Relaxed structures from a DFT study of the gas-phase reaction Hf(CH3)2Cp2 + cyclo[OSiH2OSiH2OSiH2] → Hf(OSiH2OSiH2OSiH2(cyclo[CHCHCHCHCH]))(CH3)2Cp; second reactant: a molecular model of a siloxane ring of three Si, surface modeled: silica

They can include metastable forms and fragments. Learned potentials proposed many of the starting structures.

A free molecule (12 C, 22 H, 1 Hf, 3 O and 3 Si atoms, singlet), relaxed in ωB97X-D3(BJ):
41
pbc="F F F"
Hf -0.686 -1.856 -0.308
C -0.52 -1.952 1.915
H -1.437 -1.547 2.382
H 0.345 -1.442 2.369
H -0.457 -3.018 2.208
C -2.12 -3.508 -0.721
H -3.07 -3.268 -0.205
H -2.356 -3.642 -1.792
H -1.776 -4.484 -0.336
C 1.205 -1.098 -1.757
H 1.158 -0.089 -2.165
C 1.778 -1.46 -0.511
H 2.236 -0.774 0.203
C 1.623 -2.862 -0.349
H 1.949 -3.442 0.514
C 0.947 -3.365 -1.488
H 0.664 -4.402 -1.664
C 0.683 -2.272 -2.356
H 0.158 -2.326 -3.311
O -1.721 -0.237 -0.721
Si -2.283 0.878 -1.753
H -1.859 0.536 -3.134
H -3.761 0.959 -1.653
O -1.655 2.355 -1.421
Si -1.937 3.705 -0.548
H -1.17 4.803 -1.179
H -3.39 3.993 -0.526
O -1.45 3.513 0.994
Si -0.193 3.04 1.936
H 0.808 4.124 2.057
H -0.759 2.692 3.262
C 0.653 1.522 1.188
H -0.143 0.774 1.057
C 1.356 2.014 -0.028
H 0.854 2.3 -0.953
C 2.687 2.107 0.246
H 3.455 2.494 -0.427
C 2.93 1.618 1.597
H 3.908 1.585 2.083
C 1.749 1.223 2.148
H 1.597 0.812 3.148
